Relaxed surfaces of SiSe (Cmc21)

Miller indices refer to the conventional cell with roughly a = 3.5 Å, b = 15.7 Å, c = 27.6 Å. A slab's termination, or an adsorbate's site, needn't be the most stable one. Unless it was free, the lattice is the bulk crystal's, which may come from another functional.

A (010) slab (32 Se and 32 Si atoms), relaxed in r2SCAN+rVV10 with the first 44 atoms held:
64
Lattice="3.5012 0 0 0 27.962 0 0 0 33.1338" pbc="T T F"
Si 1.751 22.16 11.173
Se 0 18.377 11.496
Se 0 1 11.797
Si 1.751 11.652 12.083
Si 1.751 14.008 12.234
Se 0 7.776 12.552
Se 0 21.757 12.615
Si 1.751 0.027 12.933
Si 1.751 25.633 13.083
Se 0 14.981 13.369
Se 0 4.396 13.671
Si 1.751 8.179 13.993
Si 1.751 10.536 14.161
Se 0 25.179 14.506
Si 1.751 3.452 14.836
Se 1.751 18.385 14.917
Si 1.751 1.11 15.031
Se 0 11.518 15.288
Se 1.751 22.109 15.98
Si 1.751 7.07 16.081
Si 0 18.739 16.363
Se 0 0.654 16.45
Se 1.751 14.635 16.683
Si 1.751 4.758 16.771
Si 0 21.051 17.053
Se 0 8.128 17.154
Se 1.751 25.499 17.846
Si 0 15.091 18.103
Se 0 4.404 18.217
Si 0 17.433 18.298
Se 1.751 11.198 18.628
Si 0 24.517 18.973
Si 0 22.16 19.141
Se 1.751 18.377 19.463
Se 1.751 1 19.764
Si 0 11.652 20.051
Si 0 14.008 20.201
Se 1.751 7.776 20.519
Se 1.751 21.757 20.582
Si 0 0.027 20.9
Si 0 25.633 21.05
Se 1.751 14.981 21.337
Se 1.751 4.396 21.638
Si 0 8.179 21.96
Se 0 18.38 6.973
Se 0 22.104 8.012
Si 1.751 18.741 8.407
Se 0 14.624 8.721
Si 1.751 21.056 9.085
Se 0 25.492 9.875
Si 1.751 15.089 10.133
Si 1.751 17.432 10.334
Se 0 11.189 10.667
Si 1.751 24.518 11.003
Si 0 10.537 22.13
Se 1.751 25.17 22.467
Si 0 3.451 22.799
Si 0 1.108 23.001
Se 1.751 11.511 23.258
Si 0 7.075 24.049
Se 1.751 0.643 24.412
Si 0 4.76 24.727
Se 1.751 8.123 25.122
Se 1.751 4.399 26.161
